Relaxed surfaces of AuAlZn2Te4 (I-42m)

Miller indices refer to the conventional cell with roughly a = 6.2 Å, c = 12.2 Å. A slab's termination, or an adsorbate's site, needn't be the most stable one. Unless it was free, the lattice is the bulk crystal's, which may come from another functional.

A (102) slab (5 Al, 5 Au, 20 Te and 10 Zn atoms), relaxed in r2SCAN:
40
Lattice="6.1914 0 0 0 17.3972 0 0 0 23.057" pbc="T T F"
Te 1.778 8.541 6.621
Te 1.433 4.368 6.96
Te 1.43 16.981 6.99
Te 1.493 12.694 7.325
Au 2.436 1.99 7.541
Zn 2.791 6.388 7.75
Zn 2.689 14.94 7.958
Al 2.542 10.458 8.17
Te 4.74 2.032 9.108
Zn 0.057 4.225 9.147
Au 0.871 8.717 9.161
Al 0.091 17.294 9.193
Te 4.845 6.51 9.372
Te 4.777 15.091 9.426
Zn 6.148 12.851 9.465
Te 4.718 10.615 9.573
Zn 3.262 2.035 11.26
Te 1.731 4.242 11.349
Te 1.525 17.383 11.419
Al 3.336 6.38 11.529
Au 2.965 15.079 11.529
Te 1.525 12.775 11.638
Te 1.731 8.518 11.708
Zn 3.262 10.725 11.797
Te 4.718 2.145 13.484
Te 4.777 15.067 13.631
Zn 6.148 17.306 13.592
Te 4.845 6.25 13.685
Au 0.871 4.043 13.896
Zn 0.057 8.535 13.911
Te 4.74 10.728 13.949
Al 0.091 12.863 13.864
Al 2.542 2.302 14.887
Zn 2.689 15.217 15.099
Zn 2.791 6.372 15.307
Au 2.436 10.77 15.516
Te 1.493 0.066 15.732
Te 1.433 8.392 16.097
Te 1.43 13.176 16.067
Te 1.778 4.219 16.436

A (101) slab (6 Al, 6 Au, 24 Te and 12 Zn atoms), relaxed in r2SCAN:
48
Lattice="6.1914 0 0 0 13.6989 0 0 0 30.8289" pbc="T T F"
Te 1.493 4.955 7.723
Te 4.391 11.429 7.705
Au 6.147 13.226 8.168
Zn 2.819 3.352 9.085
Te 4.569 7.447 9.103
Zn 5.778 9.719 9.142
Te 1.821 0.831 9.343
Al 0.111 5.584 9.779
Al 3.19 12.32 9.868
Te 4.907 3.421 10.546
Te 1.686 10.24 10.558
Zn 3.164 8.076 11.232
Zn 0.078 1.26 11.337
Te 1.487 6.187 11.954
Te 4.647 12.98 11.963
Au 3.095 4.054 12.441
Au 0.019 10.829 12.63
Te 1.559 1.972 13.408
Te 4.607 8.762 13.363
Zn 0.014 6.762 14.079
Zn 3.127 13.627 14.054
Te 4.666 4.698 14.721
Te 1.619 11.56 14.759
Al 0.004 2.676 15.426
Al 3.1 9.477 15.403
Te 4.715 0.594 16.07
Te 1.57 7.455 16.108
Zn 3.11 5.391 16.75
Zn 0.031 12.225 16.775
Te 4.655 10.181 17.421
Te 1.511 3.391 17.466
Au 3.114 1.325 18.199
Au -0.001 8.1 18.388
Te 4.583 5.966 18.875
Te 1.551 12.872 18.865
Zn 3.174 10.893 19.491
Zn 0.068 4.077 19.597
Te 4.782 1.913 20.271
Te 1.811 8.732 20.283
Al 0.094 13.533 20.961
Al 3.207 6.569 21.05
Te 4.917 11.322 21.486
Zn 2.683 2.434 21.687
Te 1.474 4.706 21.726
Zn 5.914 8.802 21.744
Au 3.051 12.626 22.661
Te 1.295 0.724 23.124
Te 4.589 7.198 23.106

A (110) slab (3 Al, 3 Au, 12 Te and 6 Zn atoms), relaxed in r2SCAN with the first 8 atoms held:
24
Lattice="7.5166 0 0 -2.4167 7.1175 0 0 0 25.2677" pbc="T T F"
Te 3.813 2.654 11.508
Zn 3.758 0 11.571
Zn -1.208 3.559 11.571
Te -1.154 6.213 11.633
Al 0 0 13.76
Te -0.024 2.633 13.76
Au 2.55 3.559 13.76
Te 2.599 6.294 13.76
Te -1.158 6.216 6.58
Te 3.699 2.735 7.251
Zn 3.228 0.163 7.862
Zn 5.984 4.009 7.862
Au -1.854 6.715 9.091
Te 0.038 2.62 9.424
Al 2.481 3.608 9.391
Te 2.631 6.24 9.424
Te -1.109 6.181 15.823
Te 3.874 2.61 15.984
Zn -1.142 3.521 16.008
Zn 1.399 7.066 16.008
Au 7.124 0.281 17.507
Al 2.175 3.828 17.46
Te -0.024 2.815 18.281
Te 2.426 6.235 18.281

A (001) slab (3 Al, 3 Au, 12 Te and 6 Zn atoms), relaxed in r2SCAN:
24
Lattice="6.1914 0 0 0 6.1914 0 0 0 32.5899" pbc="T T F"
Te 4.344 1.48 8.544
Te 1.848 4.711 8.544
Zn 0 3.096 8.639
Au 0 0 9.971
Al 3.096 3.096 10.233
Te 1.548 1.576 11.729
Te 4.643 4.615 11.729
Zn 3.096 0 13.221
Zn 0 3.096 13.253
Te 4.681 1.502 14.742
Te 1.511 4.69 14.742
Al 0 0 16.295
Au 3.096 3.096 16.295
Te 1.511 1.502 17.848
Te 4.681 4.69 17.848
Zn 0 3.096 19.337
Zn 3.096 0 19.369
Te 4.643 1.576 20.861
Te 1.548 4.615 20.861
Al 3.096 3.096 22.357
Au 0 0 22.619
Te 1.848 1.48 24.046
Zn 0 3.096 23.951
Te 4.344 4.711 24.046
